Relaxed point defects in Zn4B2O7 (F4132)

Each is one defect in a periodic cell, named by the atoms that it adds and removes. Nearby atoms may have rearranged, and its site needn't be the most stable one. Unless it was free, the lattice is the bulk crystal's, which may come from another functional.

Zn in place of one O atom (B16O55Zn33, charge -2), relaxed in r2SCAN:
104
Lattice="0 10.4592 0 -10.4592 0 0 0 0 10.4592" pbc="T T T"
O -5.244 5.241 0.049
O -3.06 1.404 0.218
O -6.423 9.892 0.209
Zn -1.076 1.268 0.253
O -2.295 3.936 0.355
O -8.027 6.883 0.552
Zn -4.161 4.01 1.097
O -10.293 7.1 1.109
O -0.322 2.887 1.184
Zn -6.789 1.315 1.303
B -3.922 1.314 1.274
O -4.975 2.208 1.32
B -1.306 3.833 1.319
Zn -6.256 6.424 1.255
B -9.127 6.478 1.32
Zn -8.966 3.673 1.357
B -6.035 9.309 1.396
Zn -1.571 6.49 1.539
O -5.287 8.158 1.451
Zn -3.385 8.995 1.511
Zn -0.223 9.767 1.72
O -3.733 0.374 2.263
O -9.014 5.454 2.256
O -1.297 4.705 2.375
O -7.851 2.524 2.471
O -6.386 10.068 2.481
O -2.579 7.683 2.717
O -3.938 4.788 2.915
O -9.11 10.056 2.944
O -6.495 5.461 3.021
O -1.237 10.343 3.413
Zn -9.036 1.441 3.577
Zn -6.764 3.606 3.692
Zn -3.83 6.602 3.725
O -0.438 2.086 3.818
O -10.045 8.034 3.787
O -4.921 2.855 3.914
B -3.947 3.827 3.899
B -9.115 9.059 3.888
Zn -9.337 6.211 4.038
B -6.568 6.431 3.99
O -5.601 7.407 4.007
Zn -4.095 1.034 4.1
B -1.334 1.063 4.075
Zn -1.515 8.559 4.102
Zn -1.119 3.902 4.18
Zn -6.367 9.222 4.213
O -2.98 3.847 4.877
O -7.569 6.455 4.927
O -8.198 9.082 4.913
O -2.325 1.246 5.024
O -0.064 5.199 5.212
O -5.246 10.428 5.268
O -8.212 1.38 5.371
O -7.53 3.903 5.551
O -3.003 6.443 5.557
O -2.414 9.003 5.788
Zn -6.428 1.179 6.224
B -9.197 1.409 6.333
O -10.151 2.409 6.396
Zn -9.322 4.238 6.422
Zn -1.137 6.366 6.359
O -0.323 8.211 6.442
O -5.566 2.955 6.495
B -6.549 3.913 6.515
B -3.969 6.485 6.542
Zn -4.203 9.315 6.468
O -4.942 7.456 6.55
Zn -3.745 3.719 6.685
Zn -8.98 9.031 6.746
B -1.352 9.119 6.66
Zn -1.463 1.456 6.848
Zn -6.795 6.694 6.755
O -9.253 0.427 7.274
O -6.572 4.874 7.497
O -3.974 5.511 7.519
O -1.328 10.092 7.602
O -7.751 7.969 7.838
O -2.65 2.644 7.866
O -6.672 0.507 8.05
O -9.133 5.317 8.126
O -1.387 5.687 8.177
O -4.048 10.174 8.236
Zn -6.525 9.122 8.841
Zn -3.918 1.558 8.915
Zn -1.558 3.863 8.944
B -6.751 1.464 9.039
O -10.13 3.325 8.955
Zn -9.691 1.21 9.112
B -9.184 4.305 9.064
Zn -9.02 7.122 9.134
O -0.488 7.689 9.073
O -4.793 8.136 9.114
O -5.711 2.377 9.155
B -1.389 6.669 9.157
B -3.882 9.171 9.181
Zn -4.108 6.327 9.345
Zn -6.426 4.207 9.357
Zn -0.89 9.576 9.645
O -7.81 1.563 9.914
O -8.256 4.281 10.086
O -2.893 9.212 10.107
O -2.332 6.553 10.156
Zn -8.749 9.452 10.436

Zn in place of one O atom (B16O55Zn33, charge +3, atomic moments summing to 0.7 μB), loosely relaxed in r2SCAN:
104
Lattice="0 10.4592 0 -10.4592 0 0 0 0 10.4592" pbc="T T T"
O -10.458 10.447 0.072
O -2.293 3.959 0.232
O -7.631 9.115 0.173
O -2.928 1.343 0.353
O -8.103 6.474 0.67
Zn -1.123 1.188 1.119
Zn -4.112 4.075 1.069
O -0.31 3.036 1.195
B -1.323 3.986 1.199
Zn -6.227 6.311 1.23
O -5.629 8.191 1.183
B -6.632 9.125 1.176
B -3.918 1.31 1.314
O -4.906 2.272 1.287
Zn -9.424 9.334 1.273
Zn -6.707 1.493 1.442
Zn -1.506 6.798 1.424
O -10.1 7.48 1.414
Zn -3.826 8.986 1.491
B -9.14 6.5 1.569
Zn -9.089 3.782 1.882
O -1.34 4.957 2.171
O -6.645 10.097 2.151
O -3.921 0.334 2.286
O -7.84 2.545 2.634
O -9.218 5.566 2.568
O -2.616 7.896 2.584
O -3.918 4.888 2.888
O -1.201 0.475 2.97
O -6.511 5.507 2.995
O -9.156 10.028 3.035
Zn -8.87 1.328 3.727
Zn -6.672 3.692 3.714
Zn -3.748 6.741 3.687
Zn -1.512 9.065 3.728
B -1.226 1.449 3.941
O -0.222 2.45 3.943
O -4.886 2.934 3.921
B -3.954 3.942 3.891
B -6.506 6.499 3.943
O -5.578 7.515 3.851
Zn -1.314 4.311 3.992
O -10.186 8.136 4.042
B -9.167 9.054 4.01
Zn -6.361 9.339 4.029
Zn -4.041 1.131 4.09
Zn -9.298 6.368 4.359
O -2.232 1.447 4.87
O -3.01 4.003 4.896
O -8.152 9.02 4.932
O -7.425 6.462 4.974
O -5.246 0.032 5.176
O -0.059 5.141 5.308
O -7.739 3.826 5.417
Zn -9.643 3.402 5.543
O -2.987 6.579 5.538
O -8.229 1.198 5.594
O -2.298 9.233 5.555
Zn -6.356 1.196 6.269
Zn -1.233 6.35 6.287
Zn -4.122 9.397 6.352
O -5.756 3.121 6.521
B -6.877 3.903 6.477
B -3.953 6.571 6.515
O -4.914 7.55 6.516
B -9.19 1.042 6.576
O -10.236 1.929 6.588
O -0.451 8.102 6.599
B -1.367 9.136 6.567
Zn -3.865 3.749 6.672
Zn -6.674 6.78 6.734
Zn -9.04 8.732 6.701
Zn -1.656 1.382 6.757
O -9.1 0.056 7.521
O -7.156 4.802 7.548
Zn -9.217 5.461 7.523
O -3.956 5.584 7.494
O -1.354 10.079 7.563
O -2.674 2.677 7.812
O -7.791 7.82 7.931
O -6.509 0.464 8.109
O -0.768 5.541 8.247
O -3.934 10.189 8.2
Zn -6.534 9.103 8.768
Zn -1.522 3.782 8.902
Zn -3.737 1.544 9.019
O -10.079 2.834 9.021
B -6.515 1.423 9.091
O -5.55 2.394 9.12
O -4.842 8.187 9.09
B -3.896 9.188 9.149
B -1.012 6.606 9.164
O -0.14 7.656 9.238
Zn -9.18 0.712 9.311
Zn -6.344 4.171 9.29
Zn -4.013 6.4 9.334
Zn -1.178 9.379 9.386
Zn -8.685 7.49 9.63
B -9.172 3.406 9.693
O -2.122 6.562 9.962
O -7.514 1.404 10.053
O -2.961 9.163 10.154
O -8.236 4.005 10.301
O -5.201 5.26 10.4

Zn in place of one B atom (B15O56Zn33, charge -1), loosely relaxed in r2SCAN:
104
Lattice="0 10.4592 0 -10.4592 0 0 0 0 10.4592" pbc="T T T"
O -5.242 5.194 0.041
O -10.408 0.051 0.054
O -2.283 3.928 0.328
O -8.145 6.536 0.301
O -7.44 9.144 0.299
O -2.92 1.312 0.404
Zn -4.119 4.024 1.097
Zn -6.349 6.344 1.116
Zn -9.251 9.353 1.12
Zn -1.106 1.119 1.207
B -3.923 1.272 1.343
O -4.925 2.212 1.304
O -0.336 2.953 1.31
B -1.312 3.928 1.308
B -9.116 6.536 1.273
O -10.056 7.538 1.31
O -5.526 8.142 1.31
B -6.501 9.115 1.306
Zn -8.958 3.72 1.408
Zn -6.741 1.404 1.502
Zn -1.407 6.732 1.504
Zn -3.721 8.958 1.502
O -9.152 5.535 2.215
O -3.922 0.299 2.312
O -1.313 4.899 2.288
O -6.532 10.053 2.315
O -7.888 2.572 2.575
O -2.574 7.848 2.576
O -3.926 4.781 2.913
O -6.541 5.49 2.895
O -1.315 0.296 3.016
O -9.15 10.124 2.952
Zn -3.687 6.613 3.632
Zn -9.057 1.5 3.72
Zn -6.761 3.7 3.702
O -0.408 2.312 3.926
O -4.972 2.892 3.913
B -3.986 3.851 3.925
B -6.527 6.472 3.858
O -5.517 7.404 3.867
O -10.129 8.173 3.927
Zn -1.541 8.894 3.863
B -9.152 9.147 3.926
B -1.344 1.302 3.956
Zn -9.354 6.339 4.029
Zn -4.113 1.117 4.106
Zn -1.243 4.172 4.161
Zn -6.297 9.215 4.173
O -7.537 6.532 4.789
O -2.315 1.299 4.932
O -3.052 3.855 4.932
O -8.171 9.144 4.897
O -5.268 0.05 5.209
O -10.411 5.208 5.192
O -2.586 6.526 5.196
O -8.248 1.308 5.535
O -7.561 3.917 5.494
O -2.335 9.197 5.674
Zn -6.433 1.107 6.337
Zn -9.341 4.106 6.346
Zn -1.019 6.438 6.292
Zn -4.172 9.453 6.449
B -9.19 1.343 6.537
O -10.162 2.312 6.54
O -5.666 2.92 6.533
B -6.598 3.929 6.476
Zn -3.917 6.556 6.515
O -5.255 7.871 6.536
O -0.31 8.281 6.543
Zn -6.823 6.771 6.626
B -1.322 9.211 6.603
Zn -1.503 1.501 6.736
Zn -8.953 9.052 6.732
Zn -3.831 3.637 6.768
O -6.592 4.937 7.411
O -9.153 0.402 7.539
O -1.308 10.174 7.586
O -3.919 5.22 7.839
O -2.606 2.579 7.886
O -7.885 7.885 7.853
O -9.15 4.929 8.146
O -1.248 5.669 8.132
O -6.533 0.333 8.172
O -3.916 10.155 8.287
Zn -1.557 3.863 8.92
Zn -6.595 8.922 8.894
Zn -8.959 6.736 8.961
B -6.532 1.309 9.147
Zn -3.726 1.509 9.055
O -5.561 2.289 9.144
O -10.159 3.015 9.145
B -9.152 3.955 9.118
B -1.245 6.603 9.141
Zn -6.289 4.158 9.222
O -0.284 7.588 9.154
O -4.788 8.135 9.208
B -3.855 9.145 9.217
Zn -9.339 1.204 9.356
Zn -4.019 6.292 9.421
Zn -1.071 9.388 9.387
O -7.506 1.308 10.124
O -8.145 3.925 10.056
O -2.18 6.545 10.148
O -2.87 9.155 10.177

B in place of one O atom (B17O55Zn32, charge +1), relaxed in r2SCAN:
104
Lattice="0 10.4592 0 -10.4592 0 0 0 0 10.4592" pbc="T T T"
O -5.265 5.211 0.043
B -10.357 7.909 0.165
O -2.944 1.391 0.276
O -7.359 9.21 0.334
O -2.236 3.991 0.384
O -8.068 6.525 0.456
O -10.38 6.675 0.845
Zn -1.009 0.999 0.892
Zn -9.252 9.44 0.956
Zn -4.101 4.089 1.148
B -3.883 1.331 1.279
O -4.882 2.289 1.332
O -0.327 2.819 1.283
B -9.116 6.185 1.27
Zn -6.235 6.37 1.276
B -6.419 9.166 1.332
B -1.273 3.8 1.359
O -5.463 8.172 1.352
Zn -3.648 8.993 1.436
Zn -6.701 1.463 1.464
Zn -8.985 3.541 1.526
Zn -1.885 6.32 1.62
O -3.849 0.346 2.235
O -6.441 10.14 2.304
O -1.26 4.683 2.412
O -9.058 5.404 2.359
O -2.611 7.807 2.602
O -7.774 2.57 2.663
O -1.233 0.318 2.816
O -9.066 10.114 2.821
O -3.865 4.968 2.956
O -6.484 5.579 3.054
Zn -1.445 8.974 3.644
O -10.073 8.114 3.671
B -1.245 1.278 3.807
Zn -8.886 1.416 3.782
Zn -6.701 3.744 3.783
Zn -3.781 6.818 3.826
B -9.136 9.129 3.787
O -0.237 2.213 3.906
O -4.862 3.019 3.943
B -3.881 3.988 3.938
Zn -4.102 1.166 4.034
B -6.544 6.579 3.99
O -5.595 7.579 3.989
Zn -9.332 6.321 4.125
Zn -6.394 9.405 4.145
Zn -1.072 3.988 4.24
O -2.254 1.327 4.754
O -2.928 3.97 4.934
O -7.537 6.591 4.941
O -8.265 9.191 4.857
O -5.235 0.089 5.222
O -0.008 5.251 5.289
O -2.249 9.174 5.468
O -8.183 1.331 5.637
O -7.496 3.987 5.615
O -2.917 6.576 5.6
Zn -4.063 9.415 6.293
Zn -6.343 1.2 6.386
Zn -9.317 4.104 6.362
Zn -1.097 6.425 6.394
O -10.154 2.322 6.544
O -4.849 7.586 6.547
B -1.322 9.215 6.489
B -9.19 1.335 6.586
Zn -1.551 1.594 6.615
O -5.577 3.033 6.635
B -6.553 4.004 6.615
B -3.891 6.596 6.566
O -0.338 8.248 6.57
Zn -3.766 3.814 6.718
Zn -6.655 6.815 6.686
Zn -8.981 9.025 6.737
O -1.403 10.231 7.414
O -3.925 5.621 7.537
O -9.235 0.362 7.558
O -6.581 4.989 7.599
O -2.638 2.694 7.843
O -7.832 7.87 7.857
O -3.996 10.218 8.128
O -6.643 0.391 8.179
O -9.208 4.9 8.194
O -1.288 5.814 8.307
Zn -3.84 1.586 8.941
Zn -1.543 3.855 8.978
Zn -8.425 6.455 8.981
Zn -6.717 9.054 8.951
O -10.222 2.987 9.147
O -4.922 8.254 9.132
B -3.961 9.241 9.102
B -6.705 1.326 9.18
O -5.698 2.276 9.243
B -9.24 3.922 9.174
Zn -4.287 6.405 9.32
B -1.518 6.695 9.3
Zn -9.639 1.069 9.432
Zn -6.414 4.083 9.416
Zn -1.245 9.986 9.356
O -0.635 7.861 9.464
O -7.705 1.328 10.137
O -2.972 9.272 10.055
O -8.274 3.966 10.159
O -2.515 6.583 10.206

B in place of one O atom (B17O55Zn32, charge +3), loosely relaxed in r2SCAN:
104
Lattice="0 10.4592 0 -10.4592 0 0 0 0 10.4592" pbc="T T T"
O 0 0.001 0.225
O -2.821 1.416 0.227
O -7.666 9.049 0.235
O -8.113 6.331 0.434
O -2.358 4.124 0.467
Zn -4.234 4.128 1.127
Zn -6.236 6.347 1.098
O -5.61 8.206 1.144
B -3.84 1.361 1.189
O -4.865 2.269 1.163
B -6.643 9.105 1.191
Zn -1.076 1.177 1.305
Zn -9.407 9.268 1.316
O -0.469 3.055 1.438
B -1.385 4.09 1.44
B -9.081 6.355 1.413
O -10.004 7.385 1.42
Zn -6.642 1.447 1.461
Zn -9.023 3.594 1.51
Zn -1.443 6.835 1.51
Zn -3.829 9.008 1.453
O -3.83 0.391 2.171
O -6.657 10.064 2.184
O -1.333 5.077 2.381
O -9.124 5.366 2.353
O -7.861 2.483 2.595
O -2.611 7.957 2.575
O -3.958 4.915 2.907
O -6.505 5.547 2.878
O -1.239 0.478 3.095
O -9.256 9.965 3.106
Zn -6.7 3.717 3.606
Zn -3.765 6.749 3.625
Zn -1.541 9.104 3.748
Zn -8.936 1.326 3.752
O -4.899 2.916 3.81
O -5.572 7.545 3.789
B -3.981 3.939 3.878
B -6.487 6.521 3.853
Zn -4.048 1.13 4.031
Zn -6.428 9.323 4.043
B -1.251 1.458 4.064
O -0.233 2.416 4.095
Zn -1.293 4.245 4.143
Zn -9.186 6.199 4.115
O -10.241 8.014 4.092
B -9.233 8.981 4.072
O -3.056 3.989 4.895
O -7.415 6.466 4.868
O -2.282 1.473 4.961
O -8.202 8.984 4.97
O -5.246 0.011 5.119
O -10.451 5.214 5.255
O -7.582 3.824 5.385
O -2.888 6.638 5.404
O -8.239 1.202 5.622
Zn -9.465 3.602 5.638
O -2.246 9.27 5.607
Zn -0.996 6.812 5.697
Zn -6.338 1.187 6.236
Zn -4.141 9.297 6.226
B -6.686 3.905 6.438
B -3.806 6.563 6.439
O -4.861 7.449 6.446
O -5.623 3.031 6.464
B -1.333 9.296 6.644
B -9.15 1.175 6.663
O -10.103 2.177 6.723
Zn -3.794 3.779 6.71
Zn -6.686 6.683 6.685
O -0.379 8.302 6.706
Zn -1.531 1.581 6.773
Zn -8.956 8.884 6.789
O -6.858 4.847 7.441
O -3.673 5.615 7.438
O -9.117 0.201 7.621
O -1.366 10.269 7.605
O -2.734 2.625 7.886
O -7.726 7.844 7.874
O -6.493 0.421 8.092
O -3.978 10.039 8.099
O -0.548 5.822 8.28
B -10.177 4.902 8.394
Zn -3.991 1.404 8.73
Zn -6.442 9.049 8.691
B -6.553 1.363 9.105
O -5.641 2.385 9.082
O -4.805 8.064 9.077
B -3.897 9.09 9.104
O -10.34 2.573 9.343
B -9.474 3.601 9.264
Zn -6.492 4.173 9.266
Zn -3.953 6.278 9.271
B -0.962 6.896 9.27
O -0.109 7.914 9.327
Zn -1.215 9.618 9.435
Zn -9.231 0.849 9.455
Zn -1.83 2.914 9.556
Zn -8.629 7.587 9.551
O -8.368 3.786 9.994
O -2.056 6.64 9.977
O -7.458 1.248 10.122
O -2.985 9.199 10.116
O -5.226 5.227 10.324

B in place of one O atom (B17O55Zn32, charge -1), loosely relaxed in r2SCAN:
104
Lattice="0 10.4592 0 -10.4592 0 0 0 0 10.4592" pbc="T T T"
O -10.453 10.443 0.032
O -2.951 1.295 0.327
O -8.053 6.591 0.342
O -2.342 3.907 0.385
O -7.479 9.188 0.38
Zn -1.106 1.136 1.131
Zn -4.164 4.084 1.132
Zn -9.332 9.295 1.12
Zn -6.297 6.381 1.155
B -9.088 6.515 1.232
O -10.094 7.466 1.204
B -3.918 1.295 1.308
O -4.903 2.256 1.313
B -1.351 3.936 1.345
O -0.384 2.962 1.368
Zn -8.99 3.718 1.38
Zn -1.452 6.715 1.439
O -5.533 8.205 1.351
B -6.515 9.171 1.358
Zn -6.723 1.477 1.525
Zn -3.715 8.969 1.549
O -9.13 5.523 2.191
O -3.912 0.334 2.294
O -1.343 4.928 2.291
O -6.52 10.132 2.345
O -7.878 2.63 2.584
O -2.579 7.807 2.613
O -1.321 0.295 2.948
O -9.154 10.131 2.934
O -3.95 4.881 2.952
O -6.517 5.573 2.962
Zn -9.003 1.51 3.734
Zn -6.762 3.749 3.73
Zn -1.452 8.933 3.747
Zn -3.686 6.686 3.77
O -10.089 8.141 3.85
B -1.34 1.281 3.911
O -0.375 2.257 3.9
O -4.937 2.931 3.91
B -3.962 3.904 3.921
B -6.501 6.544 3.937
B -9.14 9.141 3.893
Zn -9.284 6.294 4.025
O -5.51 7.503 3.95
Zn -4.133 1.115 4.111
Zn -1.151 4.075 4.101
Zn -6.353 9.315 4.149
O -2.318 1.305 4.88
O -2.995 3.91 4.9
O -7.49 6.563 4.888
O -8.181 9.147 4.879
O -0.013 5.232 5.1
O -5.23 10.448 5.268
O -8.176 1.306 5.534
O -7.537 3.94 5.539
O -2.3 9.16 5.547
O -2.865 6.529 5.588
Zn -0.972 6.415 6.284
Zn -6.381 1.139 6.355
Zn -4.103 9.312 6.384
B -9.16 1.319 6.511
O -10.146 2.255 6.466
O -5.599 2.966 6.531
B -6.577 3.939 6.517
Zn -9.332 4.253 6.495
O -0.307 8.264 6.464
B -1.311 9.204 6.508
B -3.841 6.517 6.56
O -4.842 7.46 6.562
Zn -1.48 1.544 6.694
Zn -3.783 3.725 6.719
Zn -6.742 6.746 6.736
Zn -8.946 8.995 6.723
O -9.11 0.355 7.503
O -6.568 4.917 7.498
O -3.801 5.545 7.543
O -1.33 10.182 7.472
O -2.662 2.608 7.838
O -7.739 7.989 7.843
O -6.488 0.388 8.188
O -1.028 5.508 8.231
O -3.918 10.09 8.216
B -9.892 5.153 8.278
Zn -8.89 6.758 8.892
Zn -3.776 1.476 8.965
Zn -6.679 9.044 9.025
Zn -1.561 3.642 9.061
B -1.264 6.603 9.144
O -0.501 7.701 9.063
B -6.506 1.349 9.173
O -5.561 2.347 9.172
B -9.475 3.842 9.202
O -4.896 8.147 9.184
B -3.929 9.122 9.199
Zn -9.273 1.054 9.344
O -10.296 2.71 9.263
Zn -6.494 4.136 9.332
Zn -4.125 6.325 9.338
Zn -1.205 9.467 9.323
O -8.295 3.784 9.975
O -2.275 6.456 10.06
O -7.459 1.273 10.16
O -2.975 9.144 10.184
O -5.268 5.205 10.446

B in place of one O atom (B17O55Zn32, charge -3), loosely relaxed in r2SCAN:
104
Lattice="0 10.4592 0 -10.4592 0 0 0 0 10.4592" pbc="T T T"
B -0.176 10.286 0.154
O -3.093 1.459 0.31
O -8.059 6.414 0.349
O -2.301 4.038 0.407
O -7.326 9.027 0.384
Zn -1.059 1.266 1.075
Zn -4.135 4.098 1.145
Zn -6.255 6.363 1.136
Zn -9.196 9.38 1.055
O -10.019 7.359 1.248
B -3.999 1.402 1.318
B -9.053 6.415 1.314
Zn -1.419 6.893 1.324
O -5.355 8.123 1.349
B -6.353 9.065 1.34
O -5.017 2.337 1.392
O -0.376 3.137 1.438
B -1.335 4.106 1.39
Zn -3.572 9.115 1.42
Zn -6.777 1.38 1.523
Zn -8.956 3.674 1.478
O -3.889 0.428 2.293
O -1.349 5.109 2.327
O -9.041 5.472 2.324
O -6.411 10.047 2.307
O -2.551 7.899 2.554
O -7.848 2.574 2.651
O -6.471 5.544 2.944
O -3.915 4.921 2.952
O -1.258 0.449 3.085
O -8.992 10.151 3.086
Zn -1.333 9.045 3.564
Zn -6.721 3.73 3.732
Zn -3.672 6.781 3.674
Zn -9.042 1.504 3.783
B -3.919 3.97 3.944
B -6.486 6.515 3.919
O -5.534 7.505 3.914
O -10.025 8.167 3.877
B -1.316 1.408 4.038
O -0.349 2.401 4.046
O -4.889 2.995 3.968
B -9.054 9.143 3.993
Zn -4.084 1.165 4.106
Zn -1.137 4.208 4.089
Zn -9.292 6.354 4.085
Zn -6.361 9.311 4.14
O -2.943 3.982 4.912
O -7.461 6.494 4.888
O -2.323 1.409 4.985
O -8.127 9.074 5.019
O -5.249 0.045 5.203
O -10.415 5.252 5.242
O -2.335 9.106 5.341
O -2.952 6.539 5.534
O -8.198 1.331 5.601
O -7.509 3.917 5.562
Zn -4.095 9.32 6.242
B -1.396 9.112 6.343
Zn -6.382 1.129 6.368
Zn -9.331 4.092 6.38
Zn -1.145 6.314 6.36
O -0.412 8.148 6.404
O -5.562 2.949 6.543
B -6.536 3.922 6.537
B -3.944 6.535 6.484
O -4.913 7.51 6.47
B -9.176 1.297 6.574
O -10.128 2.297 6.602
Zn -3.727 3.73 6.731
Zn -6.733 6.731 6.724
Zn -1.474 1.484 6.784
Zn -9.086 8.946 6.785
O -1.445 10.064 7.32
O -9.219 0.298 7.501
O -6.543 4.896 7.509
O -3.97 5.565 7.459
O -7.894 7.808 7.849
O -2.653 2.589 7.882
O -1.395 5.416 8.118
O -4.058 10.096 8.052
O -6.603 0.337 8.166
O -9.126 4.865 8.194
Zn -3.778 1.396 8.957
B -1.325 6.442 9.044
Zn -8.962 6.679 9.045
O -0.322 7.354 8.98
O -5.013 8.125 9.036
Zn -6.811 8.987 8.962
B -4.065 9.129 9.046
O -5.587 2.264 9.127
Zn -1.512 3.645 9.074
B -6.561 1.289 9.164
O -10.153 2.967 9.218
B -9.157 3.895 9.173
Zn -1.109 9.379 9.197
Zn -6.366 4.075 9.33
Zn -4.119 6.368 9.288
Zn -9.469 0.988 9.501
O -2.301 6.562 10.016
O -3.121 9.188 10.012
O -8.159 3.863 10.127
O -7.482 1.252 10.168
O -5.209 5.209 10.419

B in place of one O atom (B17O55Zn32, charge +2, atomic moments summing to 0.7 μB), relaxed in r2SCAN:
104
Lattice="0 10.4592 0 -10.4592 0 0 0 0 10.4592" pbc="T T T"
O -5.262 5.194 0.038
B -10.393 8.008 0.105
O -2.889 1.335 0.281
O -8.106 6.506 0.349
O -7.453 9.154 0.34
O -2.219 3.946 0.375
Zn -9.257 9.693 0.898
Zn -1.054 1.01 1.049
O -10.344 6.96 0.991
Zn -4.081 4.096 1.142
B -9.108 6.28 1.245
Zn -6.275 6.352 1.233
B -3.851 1.305 1.28
O -4.829 2.278 1.297
O -0.298 2.805 1.294
B -1.25 3.792 1.343
O -5.527 8.166 1.333
B -6.482 9.155 1.323
Zn -6.656 1.507 1.494
Zn -8.957 3.584 1.516
Zn -3.715 8.967 1.499
Zn -1.888 6.343 1.657
O -3.846 0.338 2.251
O -9.066 5.462 2.305
O -6.467 10.15 2.27
O -1.22 4.701 2.376
O -2.626 7.816 2.636
O -7.77 2.592 2.661
O -9.094 10.148 2.8
O -1.251 0.307 2.893
O -3.85 4.969 2.943
O -6.493 5.59 3.024
O -10.09 8.144 3.683
Zn -1.469 8.958 3.712
Zn -8.901 1.451 3.777
Zn -6.702 3.769 3.793
Zn -3.787 6.801 3.847
B -9.149 9.155 3.766
B -1.263 1.291 3.866
O -0.261 2.232 3.925
O -4.869 3.024 3.924
B -3.884 3.99 3.927
Zn -4.113 1.177 4.049
B -6.547 6.591 3.961
O -5.591 7.584 3.973
Zn -9.338 6.346 4.107
Zn -6.383 9.414 4.119
Zn -1.091 4.022 4.225
O -2.276 1.34 4.801
O -8.257 9.215 4.817
O -2.937 3.978 4.928
O -7.542 6.603 4.912
O -5.24 0.087 5.228
O -0.005 5.265 5.267
O -2.245 9.204 5.537
O -8.177 1.336 5.623
O -7.499 4.005 5.613
O -2.897 6.583 5.607
Zn -9.332 4.08 6.313
Zn -4.08 9.424 6.32
Zn -6.344 1.203 6.391
Zn -1.08 6.429 6.391
O -10.154 2.298 6.547
O -4.834 7.585 6.546
B -1.308 9.226 6.544
B -9.182 1.323 6.568
Zn -1.555 1.601 6.634
O -5.591 3.047 6.648
B -6.567 4.018 6.623
B -3.873 6.598 6.572
Zn -6.633 6.832 6.639
O -0.329 8.255 6.603
Zn -3.768 3.812 6.715
Zn -8.954 8.999 6.688
O -9.207 0.336 7.535
O -3.912 5.62 7.54
O -1.374 10.25 7.476
O -6.603 5.006 7.611
O -7.829 7.846 7.827
O -2.649 2.688 7.851
O -6.631 0.353 8.185
O -9.246 4.804 8.166
O -3.975 10.188 8.172
O -1.27 5.783 8.306
Zn -3.828 1.57 8.943
Zn -8.365 6.34 8.858
Zn -1.538 3.836 8.969
Zn -6.741 9.009 8.959
O -4.94 8.227 9.149
B -3.977 9.207 9.14
B -6.673 1.284 9.187
O -5.679 2.243 9.243
O -10.231 2.906 9.163
B -9.243 3.849 9.161
Zn -9.526 1.077 9.345
Zn -4.28 6.384 9.323
B -1.511 6.653 9.299
Zn -6.386 4.052 9.404
O -0.631 7.844 9.423
Zn -1.334 9.943 9.376
O -8.264 3.912 10.129
O -2.997 9.217 10.112
O -7.669 1.285 10.157
O -2.481 6.548 10.227

B in place of one O atom (B17O55Zn32, charge -2, atomic moments summing to 0.7 μB), relaxed in r2SCAN:
104
Lattice="0 10.4592 0 -10.4592 0 0 0 0 10.4592" pbc="T T T"
B -0.104 10.351 0.078
O -3.103 1.427 0.31
O -8.093 6.454 0.348
O -2.3 4.009 0.378
O -7.322 9.054 0.353
Zn -1.153 1.281 0.951
Zn -9.195 9.315 0.984
Zn -4.125 4.109 1.135
Zn -6.281 6.35 1.126
B -4.013 1.394 1.321
B -9.076 6.433 1.324
O -10.039 7.388 1.289
B -6.38 9.068 1.337
O -5.006 2.346 1.388
O -0.368 3.113 1.39
B -1.33 4.077 1.36
Zn -1.443 6.857 1.371
O -5.398 8.111 1.358
Zn -8.956 3.667 1.46
Zn -3.642 9.085 1.482
Zn -6.759 1.391 1.561
O -3.927 0.418 2.293
O -1.347 5.069 2.31
O -9.057 5.473 2.313
O -6.445 10.041 2.315
O -7.858 2.575 2.647
O -2.564 7.899 2.575
O -6.48 5.546 2.948
O -1.3 0.424 2.983
O -3.915 4.915 2.954
O -9.059 10.125 3.023
Zn -1.386 9.044 3.627
Zn -6.726 3.727 3.721
Zn -3.684 6.766 3.686
Zn -9.02 1.476 3.772
B -3.915 3.954 3.937
B -6.496 6.517 3.921
O -5.537 7.502 3.925
O -10.071 8.165 3.897
B -1.316 1.367 3.962
O -0.341 2.348 3.987
O -4.889 2.984 3.962
B -9.095 9.14 3.963
Zn -4.091 1.156 4.122
Zn -1.117 4.167 4.076
Zn -9.308 6.351 4.088
Zn -6.368 9.307 4.149
O -2.295 1.358 4.943
O -2.931 3.955 4.899
O -7.478 6.507 4.885
O -8.158 9.099 4.983
O -5.246 0.028 5.216
O -10.428 5.238 5.23
O -2.306 9.123 5.429
O -2.943 6.532 5.533
O -8.202 1.314 5.605
O -7.513 3.916 5.555
Zn -4.094 9.314 6.265
Zn -6.376 1.135 6.358
Zn -9.335 4.095 6.367
Zn -1.133 6.318 6.354
B -1.371 9.112 6.443
O -5.56 2.955 6.524
B -6.532 3.929 6.521
B -3.934 6.523 6.486
O -4.902 7.499 6.472
O -0.384 8.149 6.463
B -9.172 1.305 6.595
O -10.136 2.295 6.583
Zn -3.718 3.713 6.723
Zn -6.735 6.745 6.722
Zn -1.465 1.441 6.765
Zn -9.069 8.993 6.786
O -1.418 10.049 7.436
O -6.529 4.907 7.49
O -3.953 5.552 7.459
O -9.198 0.337 7.554
O -7.882 7.845 7.834
O -2.625 2.574 7.854
O -1.38 5.435 8.127
O -4.043 10.076 8.088
O -6.57 0.373 8.171
O -9.107 4.917 8.167
Zn -3.746 1.394 8.928
Zn -6.802 9.02 8.938
Zn -1.504 3.648 9.032
Zn -8.953 6.729 9.021
O -0.332 7.362 9.048
O -5.026 8.108 9.04
O -5.525 2.302 9.104
B -9.137 3.949 9.145
B -1.327 6.438 9.071
B -4.082 9.108 9.075
B -6.496 1.331 9.161
O -10.125 3.014 9.184
Zn -6.343 4.099 9.312
Zn -4.124 6.355 9.285
Zn -1.22 9.267 9.381
Zn -9.335 1.129 9.605
O -2.31 6.556 10.039
O -8.143 3.897 10.105
O -3.161 9.16 10.07
O -7.396 1.303 10.182
O -5.209 5.217 10.426
